Relaxed structures from a DFT study of As on Si's site at the intrinsic stacking fault on (111) in SiC (F-43m)

They can include metastable forms, forms that only their symmetry keeps from distorting, and reference structures, such as a clean host or a free molecule. Many lattices were held, and may come from another functional. Learned potentials proposed many of the starting structures, and made any amorphous part.

A periodic cell with the fault and a point defect at one site (1 As, 132 C and 131 Si atoms, charge +1), relaxed in r2SCAN:
264
Lattice="9.2362 -5.3325 0 0 10.6651 0 0 0 27.6685" pbc="T T T"
C 4.619 -2.667 1.878
C 7.698 -2.667 1.878
C 0.001 -0.001 1.878
C 3.079 -0.001 1.878
C 6.158 -0.001 1.878
C 1.54 2.666 1.878
C 4.619 2.666 1.878
C 7.698 2.666 1.878
C 0.001 5.332 1.878
C 3.08 5.332 1.878
C 6.158 5.332 1.878
C 1.54 7.998 1.878
Si 6.158 -3.556 2.503
Si 1.54 -0.89 2.503
Si 4.619 -0.889 2.503
Si 7.698 -0.889 2.503
Si 0.001 1.777 2.503
Si 3.079 1.777 2.503
Si 6.158 1.777 2.503
Si 1.54 4.443 2.503
Si 4.619 4.443 2.503
Si 7.698 4.443 2.503
Si 0.001 7.109 2.503
Si 3.08 7.109 2.503
C 6.158 -3.555 4.391
C 1.54 -0.889 4.391
C 4.619 -0.889 4.391
C 7.697 -0.889 4.391
C 0.001 1.777 4.391
C 3.079 1.777 4.391
C 6.158 1.777 4.391
C 1.54 4.443 4.391
C 4.619 4.443 4.391
C 7.698 4.443 4.391
C 0.001 7.109 4.391
C 3.08 7.109 4.391
Si 7.698 -4.444 5.014
Si 3.079 -1.778 5.014
Si 6.158 -1.778 5.014
Si 1.54 0.888 5.014
Si 4.619 0.888 5.014
Si 7.697 0.888 5.014
Si 0.001 3.555 5.014
Si 3.079 3.555 5.014
Si 6.158 3.555 5.014
Si 1.54 6.221 5.014
Si 4.619 6.221 5.014
Si 0.001 8.887 5.013
C 7.698 -4.444 6.904
C 3.079 -1.778 6.904
C 6.158 -1.778 6.904
C 1.54 0.888 6.904
C 4.618 0.888 6.904
C 7.697 0.888 6.904
C 0 3.555 6.905
C 3.079 3.555 6.904
C 6.158 3.555 6.904
C 1.54 6.221 6.904
C 4.619 6.221 6.904
C 0.001 8.887 6.904
Si 4.619 -2.667 7.524
Si 7.697 -2.666 7.525
Si 0 -0.001 7.524
Si 3.079 -0.001 7.524
Si 6.158 0 7.525
Si 1.54 2.666 7.524
Si 4.619 2.666 7.524
Si 7.698 2.666 7.524
Si 0 5.333 7.525
Si 3.08 5.332 7.525
Si 6.158 5.332 7.524
Si 1.54 7.998 7.525
C 7.696 -2.666 9.417
C 0 0 9.417
C 3.079 -0.001 9.418
C 6.158 0 9.417
C 1.539 2.666 9.418
C 4.619 2.666 9.418
C 7.698 2.666 9.417
C -0.001 5.333 9.417
C 3.079 5.332 9.417
C 6.159 5.333 9.417
C 1.54 7.997 9.417
C 4.618 7.998 9.417
Si 6.158 -3.555 10.037
Si 9.234 -3.555 10.034
Si 4.619 -0.891 10.034
Si 7.697 -0.889 10.037
Si 3.079 1.777 10.032
Si 6.16 1.778 10.034
Si 1.538 4.445 10.034
Si 4.62 4.445 10.034
Si 7.697 4.443 10.037
Si 0 7.11 10.037
Si 3.079 7.11 10.037
Si 1.539 9.774 10.034
C 6.158 -3.555 11.929
C 9.234 -3.554 11.928
C 4.619 -0.892 11.928
C 7.698 -0.889 11.93
C 3.079 1.778 11.936
C 6.161 1.778 11.928
C 1.538 4.446 11.928
C 4.62 4.446 11.928
C 7.697 4.443 11.93
C 0 7.11 11.929
C 3.079 7.11 11.93
C 1.539 9.774 11.928
Si 1.532 0.884 12.529
Si 4.626 0.884 12.529
Si 3.079 3.564 12.529
Si 6.16 -1.779 12.555
Si 9.235 -1.777 12.556
Si 7.7 0.887 12.555
Si 6.159 3.556 12.556
Si 9.234 3.553 12.555
Si 1.539 6.224 12.555
Si 4.619 6.224 12.555
Si 7.695 6.22 12.555
Si 3.079 8.886 12.556
C 1.509 0.87 14.44
C 4.65 0.87 14.44
C 3.079 3.591 14.44
C 3.079 -1.778 14.453
C 6.16 -1.778 14.451
C 7.699 0.887 14.451
C 0 3.555 14.454
C 6.158 3.555 14.453
C 9.234 3.554 14.451
C 1.541 6.223 14.451
C 4.618 6.223 14.451
C 7.696 6.219 14.451
Si 6.158 -3.555 15.087
Si 9.211 -3.545 15.094
Si 4.623 -0.917 15.094
Si 7.696 -0.888 15.089
As 3.079 1.777 15.091
Si 6.185 1.787 15.094
Si 7.699 4.444 15.089
Si 1.518 4.461 15.095
Si 4.64 4.462 15.095
Si 0 7.11 15.087
Si 3.079 7.108 15.089
Si 1.535 9.748 15.094
C 6.158 -3.555 16.976
C 4.619 -0.891 16.978
C 7.698 -0.889 16.977
C 0 1.778 16.978
C 3.08 1.777 17.023
C 6.159 1.778 16.978
C 1.539 4.444 16.978
C 4.62 4.444 16.978
C 7.697 4.443 16.977
C 0.001 7.11 16.976
C 3.08 7.11 16.978
C 1.54 9.774 16.978
Si 6.163 -1.781 17.613
Si 9.235 -1.776 17.615
Si 1.516 0.874 17.626
Si 4.643 0.874 17.626
Si 7.702 0.886 17.613
Si 3.08 3.583 17.627
Si 6.161 3.556 17.615
Si 9.233 3.552 17.613
Si 1.54 6.226 17.613
Si 4.62 6.226 17.613
Si 7.693 6.219 17.613
Si 3.08 8.884 17.615
C 7.698 -4.444 19.491
C 3.08 -1.778 19.492
C 6.159 -1.778 19.492
C 1.54 0.888 19.495
C 4.619 0.888 19.495
C 7.698 0.888 19.491
C 0.001 3.554 19.492
C 3.08 3.554 19.496
C 6.159 3.555 19.492
C 1.54 6.221 19.491
C 4.619 6.221 19.492
C 0.001 8.887 19.491
Si 4.62 -2.667 20.127
Si 7.697 -2.667 20.127
Si 3.08 -0.003 20.128
Si 6.162 -0.002 20.128
Si 1.538 2.667 20.129
Si 4.622 2.667 20.129
Si 7.698 2.665 20.127
Si 0.001 5.333 20.127
Si 3.079 5.336 20.128
Si 6.158 5.333 20.127
Si 9.234 5.33 20.129
Si 1.54 7.998 20.126
C 4.619 -2.667 22.006
C 7.698 -2.667 22.006
C 0.001 -0.001 22.007
C 3.079 0 22.007
C 6.158 -0.001 22.007
C 1.54 2.666 22.007
C 4.619 2.666 22.007
C 7.698 2.666 22.006
C 0.001 5.332 22.006
C 3.08 5.332 22.007
C 6.158 5.332 22.006
C 1.54 7.998 22.006
Si 6.158 -3.555 22.638
Si 1.54 -0.89 22.639
Si 4.619 -0.89 22.639
Si 7.698 -0.889 22.639
Si 0 1.777 22.639
Si 3.079 1.777 22.639
Si 6.159 1.777 22.639
Si 1.54 4.444 22.639
Si 4.619 4.444 22.639
Si 7.697 4.443 22.639
Si 0.001 7.11 22.638
Si 3.08 7.11 22.639
C 6.159 -3.556 24.52
C 1.541 -0.89 24.52
C 4.619 -0.889 24.52
C 7.698 -0.889 24.52
C 0.001 1.777 24.52
C 3.08 1.777 24.52
C 6.158 1.777 24.52
C 1.541 4.443 24.52
C 4.619 4.443 24.52
C 7.698 4.443 24.52
C 0.001 7.109 24.52
C 3.08 7.109 24.52
Si 7.698 -4.444 25.149
Si 3.08 -1.778 25.149
Si 6.159 -1.778 25.149
Si 1.54 0.888 25.149
Si 4.619 0.888 25.149
Si 7.698 0.888 25.149
Si 0.001 3.554 25.149
Si 3.08 3.554 25.149
Si 6.159 3.554 25.149
Si 1.54 6.221 25.149
Si 4.619 6.221 25.149
Si 0.001 8.887 25.149
C 7.698 -4.444 27.033
C 3.08 -1.778 27.033
C 6.158 -1.778 27.033
C 1.54 0.888 27.033
C 4.619 0.888 27.033
C 7.698 0.888 27.033
C 0.001 3.554 27.033
C 3.08 3.554 27.033
C 6.158 3.554 27.033
C 1.54 6.22 27.033
C 4.619 6.221 27.033
C 0.001 8.887 27.033
Si 4.619 -2.667 27.66
Si 7.698 -2.667 27.66
Si 0.001 -0.001 27.66
Si 3.08 -0.001 27.66
Si 6.158 -0.001 27.66
Si 1.54 2.666 27.66
Si 4.619 2.665 27.66
Si 7.698 2.666 27.66
Si 0.001 5.332 27.66
Si 3.08 5.332 27.66
Si 6.159 5.332 27.66
Si 1.54 7.998 27.66

A periodic cell with the fault and a point defect at one site (1 As, 132 C and 131 Si atoms, charge +1), relaxed in r2SCAN:
264
Lattice="9.2362 -5.3325 0 0 10.6651 0 0 0 27.6685" pbc="T T T"
C 4.618 -2.666 1.877
C 7.697 -2.666 1.877
C 0 0 1.877
C 3.079 0 1.877
C 6.158 0 1.877
C 1.54 2.666 1.877
C 4.619 2.666 1.877
C 7.697 2.666 1.877
C 0 5.333 1.877
C 3.079 5.333 1.877
C 6.158 5.333 1.877
C 1.54 7.999 1.877
Si 6.158 -3.555 2.5
Si 1.54 -0.889 2.499
Si 4.618 -0.888 2.499
Si 7.697 -0.889 2.5
Si 0 1.778 2.499
Si 3.079 1.778 2.499
Si 6.158 1.778 2.5
Si 1.54 4.444 2.499
Si 4.618 4.444 2.5
Si 7.697 4.444 2.5
Si 0 7.11 2.5
Si 3.079 7.11 2.5
C 6.158 -3.555 4.39
C 1.54 -0.889 4.39
C 4.618 -0.888 4.39
C 7.697 -0.888 4.39
C 0 1.778 4.39
C 3.079 1.778 4.39
C 6.158 1.778 4.39
C 1.54 4.444 4.39
C 4.619 4.444 4.39
C 7.697 4.444 4.39
C 0 7.11 4.39
C 3.079 7.11 4.39
Si 7.697 -4.444 5.01
Si 3.079 -1.778 5.01
Si 6.158 -1.777 5.011
Si 1.54 0.889 5.009
Si 4.619 0.889 5.01
Si 7.697 0.889 5.011
Si 0 3.556 5.01
Si 3.079 3.556 5.01
Si 6.158 3.555 5.011
Si 1.54 6.221 5.011
Si 4.618 6.222 5.011
Si 0 8.887 5.01
C 7.697 -4.444 6.903
C 3.079 -1.778 6.903
C 6.157 -1.777 6.903
C 1.54 0.889 6.902
C 4.619 0.889 6.903
C 7.697 0.889 6.904
C 0 3.555 6.903
C 3.08 3.556 6.903
C 6.158 3.556 6.903
C 1.54 6.221 6.903
C 4.618 6.222 6.904
C 0 8.887 6.903
Si 4.619 -2.666 7.524
Si 7.696 -2.665 7.52
Si -0.001 -0.001 7.517
Si 3.08 0 7.517
Si 6.158 0 7.524
Si 1.54 2.668 7.517
Si 4.62 2.667 7.52
Si 7.697 2.666 7.524
Si 0 5.333 7.524
Si 3.079 5.333 7.524
Si 6.157 5.333 7.524
Si 1.54 7.997 7.52
C 4.618 -2.666 9.418
C 7.694 -2.664 9.416
C 0 -0.001 9.415
C 3.08 0 9.415
C 6.158 0 9.418
C 1.54 2.667 9.416
C 4.622 2.668 9.416
C 7.698 2.667 9.417
C 0 5.332 9.417
C 3.079 5.332 9.417
C 6.158 5.333 9.417
C 1.54 7.995 9.416
Si 9.232 -3.552 10.009
Si 4.622 -0.89 10.038
Si 7.697 -0.886 10.038
Si 3.084 1.78 10.01
Si 6.16 1.777 10.038
Si 9.235 1.776 10.038
Si 1.54 4.447 10.038
Si 4.619 4.446 10.038
Si 7.694 4.442 10.038
Si 3.081 7.108 10.038
Si 6.156 7.109 10.038
Si 1.54 9.771 10.01
C 6.156 -3.553 11.929
C 9.202 -3.535 11.915
C 4.619 -0.889 11.931
C 7.695 -0.888 11.929
C 3.114 1.797 11.915
C 6.16 1.78 11.929
C 1.54 4.444 11.931
C 4.622 4.445 11.929
C 7.697 4.443 11.931
C 0.001 7.107 11.929
C 3.079 7.107 11.929
C 1.54 9.736 11.915
Si 6.16 -1.779 12.568
Si 9.232 -1.749 12.573
As 1.54 0.889 12.564
Si 4.646 0.879 12.573
Si 7.697 0.889 12.567
Si 9.215 3.536 12.573
Si 3.085 3.583 12.573
Si 6.156 3.554 12.568
Si 1.54 6.223 12.568
Si 4.619 6.221 12.567
Si 7.671 6.211 12.573
Si 3.101 8.869 12.573
C 7.697 -4.445 14.456
C 3.081 -1.778 14.456
C 6.158 -1.778 14.456
C 1.54 0.889 14.498
C 4.62 0.888 14.456
C 7.698 0.888 14.455
C 0.001 3.556 14.456
C 3.079 3.556 14.456
C 6.158 3.555 14.456
C 1.54 6.221 14.456
C 4.619 6.221 14.455
C 0 8.887 14.456
Si 6.154 -3.554 15.096
Si 9.214 -3.542 15.108
Si 4.621 -0.891 15.098
Si 7.694 -0.886 15.095
Si 3.102 1.791 15.108
Si 6.162 1.779 15.095
Si 1.54 4.447 15.098
Si 4.622 4.446 15.095
Si 7.695 4.442 15.098
Si 0 7.105 15.095
Si 3.08 7.106 15.095
Si 1.54 9.75 15.108
C 6.159 -3.555 16.98
C 1.54 -0.889 16.983
C 4.619 -0.889 16.981
C 7.698 -0.889 16.98
C 0.001 1.777 16.983
C 3.08 1.777 16.983
C 6.159 1.777 16.98
C 1.54 4.444 16.981
C 4.619 4.444 16.98
C 7.698 4.443 16.981
C 0.001 7.11 16.98
C 3.08 7.11 16.98
Si 3.083 -1.78 17.615
Si 6.159 -1.778 17.614
Si 1.54 0.888 17.616
Si 4.622 0.887 17.615
Si 7.698 0.888 17.613
Si 0.001 3.558 17.616
Si 3.08 3.558 17.615
Si 6.158 3.554 17.614
Si 9.234 3.553 17.616
Si 1.541 6.222 17.614
Si 4.619 6.221 17.613
Si 7.695 6.219 17.616
C 7.698 -4.444 19.493
C 3.08 -1.778 19.493
C 6.159 -1.778 19.492
C 1.54 0.889 19.492
C 4.619 0.889 19.493
C 7.698 0.888 19.492
C 0.001 3.555 19.493
C 3.08 3.555 19.493
C 6.158 3.555 19.492
C 1.54 6.221 19.492
C 4.619 6.221 19.492
C 0.001 8.887 19.493
Si 4.62 -2.667 20.125
Si 7.697 -2.666 20.125
Si 0 0 20.125
Si 3.08 -0.001 20.125
Si 6.159 0 20.125
Si 1.54 2.667 20.125
Si 4.619 2.666 20.125
Si 7.697 2.666 20.125
Si 0.001 5.333 20.125
Si 3.08 5.333 20.125
Si 6.158 5.332 20.125
Si 1.54 7.998 20.125
C 4.619 -2.667 22.006
C 7.697 -2.667 22.007
C 0 0 22.006
C 3.079 0 22.006
C 6.158 0 22.007
C 1.54 2.666 22.006
C 4.619 2.666 22.006
C 7.697 2.666 22.006
C 0.001 5.332 22.006
C 3.079 5.332 22.006
C 6.158 5.332 22.006
C 1.54 7.999 22.006
Si 6.158 -3.555 22.636
Si 1.54 -0.889 22.636
Si 4.619 -0.889 22.636
Si 7.697 -0.889 22.636
Si 0 1.777 22.636
Si 3.079 1.777 22.636
Si 6.158 1.777 22.636
Si 1.54 4.444 22.636
Si 4.619 4.444 22.636
Si 7.697 4.443 22.636
Si 0 7.11 22.636
Si 3.079 7.11 22.636
C 6.158 -3.555 24.519
C 1.54 -0.889 24.519
C 4.618 -0.889 24.519
C 7.697 -0.889 24.519
C 0 1.777 24.519
C 3.079 1.777 24.519
C 6.158 1.777 24.519
C 1.54 4.443 24.519
C 4.619 4.444 24.519
C 7.697 4.444 24.519
C 0 7.11 24.519
C 3.079 7.11 24.519
Si 7.697 -4.444 25.147
Si 3.079 -1.778 25.147
Si 6.158 -1.778 25.147
Si 1.54 0.889 25.147
Si 4.619 0.889 25.147
Si 7.697 0.889 25.147
Si 0 3.555 25.147
Si 3.079 3.555 25.147
Si 6.158 3.555 25.147
Si 1.54 6.221 25.147
Si 4.618 6.221 25.147
Si 0 8.887 25.147
C 7.697 -4.444 27.033
C 3.079 -1.777 27.033
C 6.158 -1.777 27.033
C 1.54 0.889 27.033
C 4.619 0.889 27.032
C 7.697 0.889 27.033
C 0 3.555 27.033
C 3.079 3.555 27.033
C 6.158 3.555 27.033
C 1.54 6.221 27.033
C 4.618 6.221 27.033
C 0 8.888 27.033
Si 4.618 -2.666 27.657
Si 7.697 -2.666 27.657
Si 0 0 27.658
Si 3.079 0 27.657
Si 6.158 0 27.658
Si 1.54 2.666 27.657
Si 4.619 2.666 27.657
Si 7.697 2.666 27.658
Si 0 5.332 27.657
Si 3.079 5.333 27.657
Si 6.158 5.333 27.658
Si 1.54 7.999 27.658

A periodic cell with the fault and a point defect at one site (1 As, 132 C and 131 Si atoms, charge +1), relaxed in r2SCAN:
264
Lattice="9.2362 -5.3325 0 0 10.6651 0 0 0 27.6685" pbc="T T T"
C 4.618 -2.667 1.878
C 7.697 -2.667 1.879
C 0 -0.001 1.878
C 3.079 -0.001 1.878
C 6.158 -0.001 1.878
C 1.54 2.666 1.879
C 4.618 2.666 1.879
C 7.697 2.666 1.878
C 0 5.332 1.878
C 3.079 5.332 1.878
C 6.158 5.332 1.878
C 1.54 7.998 1.879
Si 6.158 -3.556 2.506
Si 1.54 -0.889 2.506
Si 4.618 -0.889 2.506
Si 7.697 -0.889 2.506
Si 0 1.777 2.506
Si 3.079 1.777 2.506
Si 6.158 1.777 2.506
Si 1.54 4.443 2.506
Si 4.619 4.443 2.506
Si 7.697 4.443 2.506
Si 0 7.109 2.506
Si 3.079 7.109 2.506
C 6.158 -3.555 4.392
C 1.539 -0.889 4.392
C 4.618 -0.889 4.392
C 7.697 -0.889 4.392
C 0 1.777 4.392
C 3.079 1.777 4.392
C 6.157 1.777 4.392
C 1.54 4.443 4.392
C 4.618 4.443 4.392
C 7.697 4.443 4.392
C 0 7.109 4.392
C 3.079 7.109 4.392
Si 7.697 -4.444 5.017
Si 3.079 -1.778 5.017
Si 6.157 -1.778 5.017
Si 1.539 0.888 5.017
Si 4.618 0.888 5.017
Si 7.697 0.888 5.017
Si 0 3.555 5.017
Si 3.079 3.555 5.017
Si 6.158 3.555 5.017
Si 1.54 6.221 5.017
Si 4.618 6.221 5.017
Si 0 8.887 5.017
C 7.697 -4.444 6.906
C 3.079 -1.778 6.906
C 6.157 -1.778 6.905
C 1.539 0.888 6.906
C 4.618 0.888 6.906
C 7.697 0.888 6.905
C 0 3.554 6.906
C 3.079 3.554 6.906
C 6.158 3.554 6.905
C 1.54 6.22 6.905
C 4.618 6.221 6.905
C 0 8.887 6.906
Si 4.618 -2.667 7.528
Si 7.697 -2.667 7.528
Si 0 -0.001 7.529
Si 3.078 -0.001 7.528
Si 6.157 0 7.528
Si 1.539 2.666 7.529
Si 4.618 2.666 7.528
Si 7.697 2.666 7.528
Si 0 5.332 7.528
Si 3.079 5.332 7.528
Si 6.158 5.332 7.528
Si 1.539 7.998 7.528
C 7.697 -2.667 9.419
C 0 0 9.419
C 3.078 -0.001 9.419
C 6.157 0 9.418
C 1.539 2.665 9.42
C 4.618 2.666 9.419
C 7.697 2.666 9.418
C 0 5.332 9.418
C 3.079 5.331 9.418
C 6.158 5.332 9.418
C 1.539 7.998 9.419
C 4.618 7.998 9.418
Si 6.157 -3.556 10.039
Si 4.618 -0.89 10.038
Si 7.696 -0.889 10.039
Si 0 1.777 10.039
Si 3.079 1.777 10.039
Si 6.158 1.777 10.039
Si 1.539 4.443 10.038
Si 4.619 4.443 10.039
Si 7.697 4.443 10.038
Si 0 7.109 10.039
Si 3.079 7.109 10.039
Si 1.539 9.775 10.039
C 6.157 -3.556 11.93
C 1.54 -0.89 11.933
C 4.619 -0.89 11.93
C 7.697 -0.889 11.93
C 0 1.777 11.933
C 3.079 1.777 11.933
C 6.158 1.777 11.93
C 1.54 4.443 11.93
C 4.619 4.443 11.93
C 7.697 4.443 11.93
C 0 7.109 11.93
C 3.079 7.109 11.93
Si 6.158 -1.779 12.555
Si 1.54 0.888 12.552
Si 4.621 0.887 12.553
Si 7.697 0.888 12.555
Si 0 3.557 12.553
Si 3.08 3.557 12.553
Si 6.157 3.554 12.555
Si 9.235 3.553 12.553
Si 1.54 6.221 12.556
Si 4.618 6.221 12.555
Si 7.695 6.22 12.553
Si 3.081 8.885 12.553
C 6.158 -1.778 14.453
C 1.54 0.888 14.461
C 4.622 0.887 14.451
C 7.698 0.888 14.452
C 0 3.557 14.452
C 3.08 3.557 14.452
C 6.159 3.554 14.453
C 9.235 3.552 14.452
C 1.54 6.22 14.453
C 4.619 6.22 14.452
C 7.695 6.219 14.451
C 3.082 8.884 14.452
Si 6.156 -3.555 15.076
Si 9.229 -3.551 15.051
Si 4.621 -0.891 15.077
Si 7.695 -0.888 15.077
Si 3.087 1.781 15.051
Si 6.161 1.777 15.076
Si 1.54 4.445 15.077
Si 4.621 4.445 15.076
Si 7.696 4.442 15.077
Si 0 7.106 15.077
Si 3.08 7.106 15.077
Si 1.54 9.767 15.051
C 6.157 -3.554 16.973
C 9.205 -3.538 16.963
C 4.62 -0.89 16.974
C 7.696 -0.889 16.973
C 3.111 1.794 16.963
C 6.16 1.778 16.973
C 1.54 4.444 16.975
C 4.621 4.443 16.973
C 7.697 4.442 16.975
C 0.001 7.107 16.973
C 3.079 7.107 16.973
C 1.54 9.739 16.963
Si 6.161 -1.78 17.606
Si 9.233 -1.75 17.611
As 1.54 0.888 17.61
Si 4.646 0.877 17.612
Si 7.698 0.888 17.605
Si 9.214 3.536 17.612
Si 3.084 3.583 17.612
Si 6.156 3.552 17.606
Si 1.54 6.223 17.606
Si 4.619 6.22 17.605
Si 7.671 6.209 17.612
Si 3.103 8.869 17.612
C 3.081 -1.779 19.49
C 6.159 -1.779 19.488
C 1.54 0.888 19.535
C 4.62 0.887 19.49
C 7.698 0.887 19.488
C 0 3.555 19.49
C 3.08 3.555 19.49
C 6.157 3.553 19.489
C 1.54 6.221 19.489
C 4.619 6.22 19.488
C 7.696 6.22 19.49
C 0 8.886 19.49
Si 4.623 -2.67 20.126
Si 7.695 -2.666 20.126
Si 3.103 -0.015 20.14
Si 6.163 -0.004 20.126
Si 1.54 2.693 20.139
Si 4.621 2.666 20.126
Si 7.693 2.662 20.126
Si 0.001 5.337 20.125
Si 3.08 5.337 20.126
Si 6.153 5.329 20.125
Si 9.213 5.318 20.139
Si 1.54 7.995 20.125
C 4.619 -2.667 22.005
C 7.698 -2.667 22.005
C 0.001 -0.001 22.009
C 3.079 -0.001 22.009
C 6.159 -0.001 22.005
C 1.54 2.665 22.009
C 4.619 2.665 22.005
C 7.697 2.665 22.005
C 0.001 5.332 22.005
C 3.079 5.332 22.005
C 6.158 5.331 22.005
C 1.54 7.998 22.005
Si 6.158 -3.556 22.639
Si 9.235 -3.555 22.642
Si 4.622 -0.891 22.642
Si 7.698 -0.889 22.639
Si 3.082 1.778 22.642
Si 6.158 1.776 22.639
Si 1.54 4.447 22.641
Si 4.618 4.443 22.639
Si 7.694 4.441 22.641
Si 0 7.11 22.639
Si 3.08 7.11 22.639
Si 1.54 9.772 22.641
C 6.158 -3.556 24.519
C 1.54 -0.89 24.519
C 4.619 -0.89 24.52
C 7.698 -0.89 24.519
C 0.001 1.777 24.52
C 3.079 1.777 24.52
C 6.158 1.776 24.519
C 1.54 4.443 24.52
C 4.619 4.443 24.519
C 7.697 4.443 24.52
C 0.001 7.109 24.518
C 3.079 7.109 24.519
Si 7.697 -4.445 25.151
Si 3.08 -1.779 25.152
Si 6.159 -1.779 25.151
Si 1.54 0.888 25.152
Si 4.619 0.888 25.151
Si 7.698 0.888 25.151
Si 0.001 3.554 25.152
Si 3.08 3.555 25.152
Si 6.158 3.554 25.151
Si 1.54 6.221 25.151
Si 4.619 6.221 25.151
Si 0 8.886 25.151
C 7.697 -4.445 27.033
C 3.079 -1.778 27.033
C 6.158 -1.778 27.033
C 1.54 0.888 27.033
C 4.619 0.888 27.033
C 7.697 0.888 27.033
C 0.001 3.554 27.033
C 3.079 3.554 27.033
C 6.158 3.554 27.033
C 1.54 6.221 27.033
C 4.619 6.221 27.033
C 0 8.887 27.033
Si 4.619 -2.667 27.663
Si 7.697 -2.667 27.663
Si 0 -0.001 27.663
Si 3.079 -0.001 27.663
Si 6.158 -0.001 27.663
Si 1.54 2.666 27.663
Si 4.619 2.665 27.663
Si 7.697 2.665 27.663
Si 0 5.332 27.663
Si 3.079 5.332 27.663
Si 6.158 5.332 27.663
Si 1.54 7.998 27.663
